Relaxed point defects in Pd12Cu6Al (R-3)

Each is one defect in a periodic cell, named by the atoms that it adds and removes. Nearby atoms may have rearranged, and its site needn't be the most stable one. Unless it was free, the lattice is the bulk crystal's, which may come from another functional.

One interstitial H atom (Al2Cu12HPd24), relaxed in r2SCAN with the lattice free:
39
Lattice="5.8728 -3.3907 4.4297 0 -6.7814 8.8595 5.8728 -10.1721 0" pbc="T T T"
Pd 6.525 -11.616 2.208
Pd 6.785 -8.899 2.208
Cu 4.626 -7.327 2.195
Pd 2.485 -5.713 2.172
Cu 2.76 -3.049 2.232
Cu 7.115 -13.037 4.433
Pd 9.562 -11.956 4.401
Pd 4.956 -11.466 4.42
Pd 7.439 -10.333 4.42
Pd 5.217 -8.748 4.42
Cu 7.721 -7.677 4.433
Cu 3.108 -7.143 4.395
Pd 5.561 -6.098 4.401
Al 5.871 -3.401 4.44
Pd 3.383 -4.479 4.455
Pd 10.175 -13.422 6.637
Pd 5.561 -12.875 6.602
Al 5.871 -10.182 6.618
Pd 3.693 -8.567 6.602
Cu 4.02 -5.906 6.624
Cu 7.731 -14.446 6.662
Pd 8.052 -11.799 6.657
Pd 6.18 -7.485 6.657
Pd 1.586 -6.94 6.65
Pd 8.361 -15.883 8.83
Cu 4.011 -12.7 8.825
Pd 6.536 -11.632 8.837
Pd 4.282 -10.034 8.837
Pd 6.793 -8.881 8.837
Cu 4.62 -7.312 8.825
Pd 6.18 -14.27 8.885
Cu 8.649 -13.223 8.863
Pd 2.175 -8.406 8.885
H 5.871 -10.182 9.958
Cu 8.965 -17.314 11.054
Pd 9.253 -14.653 11.086
Cu 7.121 -13.052 11.092
Pd 4.948 -11.484 11.08
Pd 5.205 -8.732 11.08
